Relaxed structures: LaTa2Si2C

In LaTa2Si2C, a fraction x of the Si atoms was replaced by Ge. Every composition used one cell of 12 atoms with 4 of these sites, and the atoms and the lattice relaxed.

La2Ta4Si3GeC2 (I4mm), relaxed in PBEsol (GPAW):
{"group": "I4mm", "cell": {"a": 6.054, "c": 11.386}, "sites": [["C", "4b", 0, 0.5, 0.2484], ["Ge", "2a", 0, 0, 0.1032], ["La", "4b", 0, 0.5, 0.001], ["Si", "2a", 0, 0, 0.3949], ["Si", "2a", 0, 0, 0.6075], ["Si", "2a", 0, 0, 0.8891], ["Ta", "8c", 0.2494, 0.2494, 0.7516]]}

LaTa2SiGeC (P4mm), relaxed in r2SCAN (VASP):
{"group": "P4mm", "cell": {"a": 4.304, "c": 5.791}, "sites": [["C", "1b", 0.5, 0.5, 0.4943], ["Ge", "1a", 0, 0, 0.2069], ["La", "1b", 0.5, 0.5, 0.0043], ["Si", "1a", 0, 0, 0.7809], ["Ta", "2c", 0, 0.5, 0.5069]]}

LaTa2SiGeC (P4mm), relaxed in PBEsol (GPAW):
{"group": "P4mm", "cell": {"a": 4.282, "c": 5.736}, "sites": [["C", "1b", 0.5, 0.5, 0.4931], ["Ge", "1a", 0, 0, 0.2082], ["La", "1b", 0.5, 0.5, 0.0035], ["Si", "1a", 0, 0, 0.7813], ["Ta", "2c", 0, 0.5, 0.5069]]}

La2Ta4SiGe3C2 (I4mm), relaxed in PBEsol (GPAW):
{"group": "I4mm", "cell": {"a": 6.063, "c": 11.54}, "sites": [["C", "4b", 0, 0.5, 0.248], ["Ge", "2a", 0, 0, 0.1029], ["Ge", "2a", 0, 0, 0.3938], ["Ge", "2a", 0, 0, 0.6082], ["La", "4b", 0, 0.5, 0.0011], ["Si", "2a", 0, 0, 0.8896], ["Ta", "8c", 0.2492, 0.2492, 0.7518]]}

LaTa2Ge2C (P4/mmm), relaxed in r2SCAN (VASP):
{"group": "P4/mmm", "cell": {"a": 4.312, "c": 5.87}, "sites": [["C", "1b", 0, 0, 0.5], ["Ge", "2h", 0.5, 0.5, 0.2138], ["La", "1a", 0, 0, 0], ["Ta", "2e", 0, 0.5, 0.5]]}

LaTa2Ge2C (P4/mmm), relaxed in PBEsol (GPAW):
{"group": "P4/mmm", "cell": {"a": 4.29, "c": 5.811}, "sites": [["C", "1b", 0, 0, 0.5], ["Ge", "2h", 0.5, 0.5, 0.2141], ["La", "1a", 0, 0, 0], ["Ta", "2e", 0, 0.5, 0.5]]}
